Relaxed point defects in LaYO3 (Pnma)

Each is one defect in a periodic cell, named by the atoms that it adds and removes. Nearby atoms may have rearranged, and its site needn't be the most stable one. Unless it was free, the lattice is the bulk crystal's, which may come from another functional.

One interstitial K atom (KLa16O48Y16, charge +1), loosely relaxed in r2SCAN:
81
Lattice="0 0 11.7678 -6.0897 -8.5272 5.8839 6.0897 -8.5272 5.8839" pbc="T T T"
Y -0.015 -4.283 3.01
O 0.353 -2.114 3.698
O 1.817 -4.872 4.128
O -1.236 -4.976 4.717
La 0.305 -6.509 5.71
Y -3.046 -4.356 5.789
Y -3.035 -8.539 5.914
Y 3.043 -8.443 5.914
Y 3 -4.26 5.907
La -0.301 -2.104 5.982
O -3.43 -6.43 6.636
O 2.677 -6.346 6.685
O 1.119 -9.029 6.926
O 1.218 -3.57 7.049
O -4.809 -9.185 7.136
O -1.8 -9.252 7.62
O -1.819 -3.807 7.638
O 4.265 -8.966 7.75
O -0.363 -6.443 7.996
La -3.304 -10.744 8.672
La 2.746 -10.526 8.723
Y 0.204 -4.475 8.744
Y -0.03 -8.529 8.779
Y -6.021 -8.486 8.882
La 3.42 -6.495 8.919
La -2.758 -6.247 8.92
O 0.315 -10.677 9.536
O 0.254 -2.154 9.587
O 1.995 -8.155 9.786
O 1.843 -13.515 9.899
O -4.29 -7.723 10.018
O 1.822 -5.065 10.037
O -1.287 -7.796 10.498
O -1.268 -4.596 10.497
O -1.278 -13.391 10.551
O 4.908 -7.918 10.65
O 3.324 -10.691 11.042
O -2.707 -10.619 10.968
La 0.261 -14.82 11.694
La -0.477 -10.688 11.703
Y -3.076 -8.463 11.717
Y 3.061 -8.483 11.73
La 0.269 -6.45 11.727
Y 3.052 -4.31 11.739
La -0.204 -2.146 12.129
O 0.874 -12.556 12.542
O 0.861 -8.762 12.525
O 2.67 -6.432 12.524
O -3.402 -6.372 12.553
O -4.905 -9.104 12.852
O 1.22 -3.714 12.967
O -1.886 -12.098 13.527
K 2.02 -10.66 13.503
O 4.318 -9.204 13.509
O -1.953 -8.955 13.585
O -1.806 -3.613 13.629
O -0.349 -14.914 13.955
O -0.364 -6.361 13.954
Y -0.031 -12.758 14.646
La -3.319 -10.54 14.613
Y 0.02 -8.52 14.641
La -2.701 -6.502 14.804
La 3.336 -6.345 14.808
La 4.085 -10.805 15.267
O 0.18 -10.626 15.325
O -4.17 -8.088 15.81
O 1.853 -13.247 15.851
O 1.814 -7.876 15.856
O -1.223 -13.386 16.42
O 4.829 -8.016 16.383
O -1.182 -8.025 16.474
O -2.758 -10.701 16.905
O 3.38 -10.614 17.363
La 0.31 -14.828 17.485
La -0.3 -10.62 17.645
Y 3.02 -12.803 17.781
O 1.111 -12.209 18.725
O -1.91 -12.332 19.47
O -0.368 -14.904 19.761
Y 0.098 -16.893 20.511
Y 0.021 -12.804 20.549

One interstitial K atom (KLa16O48Y16, charge -1, atomic moments summing to 1.4 μB), loosely relaxed in r2SCAN:
81
Lattice="0 0 11.7678 -6.0897 -8.5272 5.8839 6.0897 -8.5272 5.8839" pbc="T T T"
Y -0.119 -4.317 3.022
O 0.295 -2.095 3.651
O 1.895 -4.625 4.057
O -1.46 -5.318 4.547
K -0.308 -7.826 5.722
Y -2.994 -4.292 5.837
La -0.247 -1.822 6
La 0.331 -5.187 6.215
O 2.574 -6.302 6.622
O -3.381 -6.478 6.682
O 1.229 -9.361 7.064
O -4.953 -9.213 7.097
O 1.398 -3.302 7.26
O -1.791 -9.17 7.513
O -1.669 -3.833 7.621
O 4.149 -8.931 7.734
O -0.288 -6.383 8.218
La -3.448 -10.759 8.682
La 2.727 -10.539 8.791
Y -0.023 -8.57 8.817
La 3.271 -6.498 8.803
Y -0.033 -12.806 8.874
La -2.655 -6.307 8.87
Y 0.107 -4.052 9.034
O 0.342 -10.683 9.548
O 0.445 -2.013 9.8
O 1.954 -8.143 9.892
O -4.228 -7.854 9.926
O 1.774 -13.368 10.019
O 1.852 -5.028 10.012
O -1.198 -7.822 10.531
O -1.14 -13.238 10.736
O 5.028 -8.074 10.818
O -1.075 -4.63 10.802
O -2.717 -10.599 10.872
O 3.447 -10.696 11.03
La 0.28 -14.829 11.716
Y -2.982 -8.496 11.658
La 0.253 -6.339 11.668
Y -2.977 -12.621 11.801
La -0.257 -10.787 11.843
Y 3.033 -8.55 11.823
Y 3 -4.379 11.786
La -0.376 -2.211 12.01
O -3.328 -6.349 12.397
O 2.632 -6.486 12.587
O 1.219 -12.327 12.925
O 1.271 -9.313 12.924
O 1.125 -3.803 12.94
O -4.767 -8.838 13.079
O -1.621 -9.309 13.184
O -1.791 -12.155 13.63
O 4.266 -9.25 13.587
O -1.897 -3.561 13.602
O -0.398 -6.434 13.878
O -0.438 -14.901 14.045
Y -0.024 -8.552 14.544
La 2.696 -10.75 14.625
La -3.142 -10.464 14.645
Y 0.005 -17.003 14.75
Y 0.004 -12.822 14.763
La -2.92 -6.461 14.801
Y 5.987 -8.513 14.856
La 3.252 -6.342 14.889
O 0.288 -10.661 15.521
O 2.049 -13.14 15.705
O 1.843 -8.062 15.719
O -1.938 -8.442 15.765
O -4.571 -7.717 16.095
O 4.719 -7.73 16.507
O -1.072 -13.295 16.683
O 3.421 -10.603 16.88
O -2.785 -10.803 17.008
Y -3.261 -8.638 17.631
Y 2.948 -8.508 17.612
La 0.352 -14.931 17.717
Y 3.036 -12.744 17.668
La -0.405 -10.954 17.776
O 1.082 -12.47 18.731
O -1.93 -12.31 19.51
O -0.446 -14.931 19.886

One interstitial K atom (KLa16O48Y16, charge -3), loosely relaxed in r2SCAN:
81
Lattice="0 0 11.7678 -6.0897 -8.5272 5.8839 6.0897 -8.5272 5.8839" pbc="T T T"
O 2.191 -4.507 3.769
O 0.31 -2.129 3.783
O -1.037 -4.666 4.855
La 1.026 -5.945 5.416
La -0.321 -2.333 6.072
O -3.701 -6.368 6.429
O 3.331 -6.342 6.405
K -1.201 -6.732 6.627
O -5.084 -8.972 7.016
O 1.34 -3.788 7.039
O 1.284 -9.699 7.273
O -1.896 -9.09 7.558
O -1.838 -3.822 7.657
O 4.092 -8.888 7.788
La -3.357 -10.711 8.692
Y -0.019 -8.547 8.841
La 3.25 -6.527 8.771
La -3.283 -6.405 8.758
Y -0.03 -0.065 8.762
La 2.722 -10.641 8.856
Y 5.984 -8.602 8.945
Y -0.031 -4.466 8.865
O -1.005 -6.471 9.174
O 0.351 -2.206 9.471
O 0.322 -10.731 9.639
O 2.093 -13.098 9.709
O 1.893 -4.94 9.92
O 1.868 -8.083 9.965
O -4.304 -7.999 10.033
O -1.05 -13.499 10.548
O 4.839 -7.8 10.663
O -2.632 -10.612 10.92
O -0.895 -8.38 11.001
O -0.907 -4.444 10.998
O 3.392 -10.628 11.126
La 0.18 -6.458 11.624
Y 2.948 -12.768 11.716
Y -2.796 -12.663 11.659
Y 2.963 -4.277 11.734
La -0.412 -2.121 11.704
La -0.064 -15.219 11.828
Y -3.012 -8.568 11.776
Y 3.055 -8.48 11.795
Y -3.003 -4.248 11.794
La -0.234 -10.492 11.918
O -3.262 -6.431 12.418
O 2.588 -6.363 12.519
O -4.813 -9.27 12.938
O 1.253 -3.459 12.952
O 1.314 -12.087 13.051
O 1.27 -9.102 13.054
O -1.733 -12.114 13.499
O 4.288 -9.223 13.488
O -1.86 -9.168 13.597
O -1.846 -3.529 13.577
O -0.359 -6.338 13.999
O -0.166 -14.898 14.171
La -3.402 -10.746 14.506
La 2.72 -10.624 14.582
Y -0.035 -4.181 14.623
Y -0.039 -12.705 14.738
La 3.4 -6.379 14.74
La -2.797 -6.444 14.78
Y -0.027 -8.485 14.861
O 0.36 -10.608 15.536
O 2.034 -7.979 15.655
O -4.444 -7.85 15.825
O 1.854 -13.304 15.873
O -1.667 -7.881 16.199
O 4.868 -8.31 16.525
O -1.137 -13.167 16.611
O -2.826 -10.695 16.821
O 3.277 -10.688 16.897
La 0.305 -14.782 17.544
Y -3.27 -8.652 17.499
Y 2.769 -8.623 17.705
La -0.357 -10.805 17.797
O 1.057 -12.569 18.614
O -1.811 -12.182 19.395
O -0.368 -14.981 19.781
Y 0.061 -12.805 20.591

One interstitial K atom (KLa16O48Y16, charge -2, atomic moments summing to 0.7 μB), loosely relaxed in r2SCAN:
81
Lattice="0 0 11.7678 -6.0897 -8.5272 5.8839 6.0897 -8.5272 5.8839" pbc="T T T"
O 2.145 -4.57 3.833
O 0.33 -2.136 3.777
O -1.06 -4.667 4.849
La 0.934 -5.941 5.435
La -0.322 -2.329 6.054
O -3.715 -6.375 6.388
O 3.296 -6.34 6.398
K -1.256 -6.709 6.723
O -5.066 -8.963 7.008
O 1.336 -3.805 6.982
O 1.247 -9.594 7.204
O -1.893 -9.111 7.575
O -1.855 -3.852 7.648
O 4.095 -8.868 7.786
La -3.354 -10.723 8.699
Y -0.021 -0.073 8.745
La 2.697 -10.622 8.821
La 3.232 -6.529 8.769
La -3.344 -6.378 8.757
Y 5.988 -8.607 8.945
Y -0.041 -8.53 8.858
Y -0.039 -4.482 8.86
O -1.06 -6.473 9.237
O 0.337 -2.225 9.438
O 0.331 -10.728 9.601
O 2.099 -13.126 9.684
O 1.888 -4.941 9.921
O 1.868 -8.088 9.96
O -4.31 -7.986 10.041
O -1.042 -13.493 10.559
O 4.851 -7.81 10.668
O -2.613 -10.625 10.924
O -0.874 -8.401 11.027
O -0.89 -4.428 11.006
O 3.383 -10.63 11.093
La 0.181 -6.447 11.611
Y 2.936 -12.766 11.684
Y -2.781 -12.676 11.671
Y 2.966 -4.288 11.733
La -0.374 -2.136 11.69
La -0.04 -15.215 11.838
Y -3.009 -8.564 11.769
Y 3.061 -8.49 11.792
Y -2.989 -4.246 11.803
La -0.213 -10.508 11.884
O -3.276 -6.426 12.436
O 2.604 -6.374 12.539
O -4.821 -9.279 12.912
O 1.307 -12.108 13.046
O 1.267 -3.47 12.966
O 1.293 -9.128 13.063
O -1.737 -12.099 13.493
O 4.269 -9.225 13.508
O -1.885 -9.137 13.623
O -1.84 -3.49 13.57
O -0.389 -6.335 13.96
O -0.141 -14.889 14.176
La -3.419 -10.735 14.506
La 2.741 -10.694 14.574
Y -0.049 -4.183 14.61
Y -0.055 -12.689 14.743
La 3.424 -6.371 14.734
Y -0.03 -8.498 14.784
La -2.767 -6.475 14.792
O 0.368 -10.589 15.545
O -4.357 -7.954 15.774
O 1.899 -7.826 15.791
O 1.851 -13.265 15.879
O -1.502 -7.877 16.294
O 4.862 -8.271 16.494
O -1.13 -13.161 16.622
O -2.822 -10.704 16.821
O 3.307 -10.677 16.891
La 0.307 -14.788 17.542
Y -3.23 -8.666 17.507
Y 2.833 -8.609 17.69
La -0.358 -10.817 17.797
O 1.074 -12.518 18.628
O -1.83 -12.229 19.422
O -0.359 -14.986 19.79
Y 0.072 -12.818 20.589

One interstitial K atom (KLa16O48Y16, atomic moments summing to 0.6 μB), loosely relaxed in r2SCAN:
81
Lattice="0 0 11.7678 -6.0897 -8.5272 5.8839 6.0897 -8.5272 5.8839" pbc="T T T"
Y -0.049 -4.197 2.948
O 0.38 -2.091 3.77
O 1.92 -4.771 4.068
O -1.055 -4.702 4.925
O -3.905 -6.386 5.333
La 0.679 -6.265 5.645
La -0.328 -2.394 6.028
O 2.964 -6.412 6.451
K -1.919 -6.466 6.835
O 1.23 -9.251 7.028
O -5.043 -8.935 6.968
O 1.292 -3.883 7.045
O -1.907 -9.101 7.587
O -1.89 -3.973 7.704
O 4.167 -8.869 7.751
O 0.233 -6.495 8.054
La -3.324 -10.71 8.704
La 2.74 -10.508 8.838
Y -0.036 -8.586 8.783
La 3.165 -6.574 8.837
Y -0.005 -0.126 8.764
Y 0.095 -12.79 8.866
Y 0.058 -4.405 8.889
Y 6.049 -8.514 8.974
O 2.264 -12.867 9.429
La -2.816 -6.311 9.54
O 0.315 -2.286 9.549
O 0.303 -10.679 9.59
O 1.899 -8.204 9.955
O 1.815 -5.03 10.115
O -4.393 -7.821 10.169
O -1.102 -13.468 10.615
O -1.23 -7.968 10.63
O 4.813 -7.802 10.682
O -1.202 -4.907 10.729
O -2.649 -10.641 10.957
O 3.41 -10.639 11.082
Y 2.845 -12.729 11.579
Y -2.89 -12.72 11.748
La 0.305 -6.529 11.79
Y 3.021 -4.316 11.81
La -0.29 -2.12 11.833
La -0.009 -15.132 11.948
La -0.3 -10.49 11.9
Y -3.15 -8.61 11.853
Y 3.095 -8.531 11.857
O -3.398 -6.399 12.46
O 2.735 -6.404 12.632
O 1.059 -8.818 12.822
O 1.222 -12.042 12.906
O -4.913 -9.386 12.882
O 1.258 -3.561 13.004
O -1.722 -12.067 13.478
O -1.813 -9.114 13.541
O -1.677 -3.353 13.484
O 4.249 -9.325 13.578
O -0.452 -6.316 14.021
O -0.525 -14.862 14.204
La 2.816 -10.9 14.649
La -3.364 -10.685 14.6
Y -0.011 -12.755 14.7
Y -0.002 -8.494 14.774
La -2.835 -6.52 14.884
La 3.454 -6.322 14.854
O -4.014 -8.501 15.437
O 0.409 -10.586 15.454
O 1.884 -13.163 15.938
O 1.847 -7.802 15.884
O 4.951 -8.175 16.506
O -1.232 -7.879 16.536
O -1.116 -13.087 16.617
O -2.778 -10.724 16.92
O 3.421 -10.717 16.904
Y -3.216 -8.673 17.481
La 0.236 -14.754 17.594
Y 3.029 -8.643 17.604
La -0.352 -10.735 17.691
Y 3.039 -12.717 17.888
O 0.996 -12.369 18.638
O -1.89 -12.33 19.577
O -0.247 -15.001 19.906
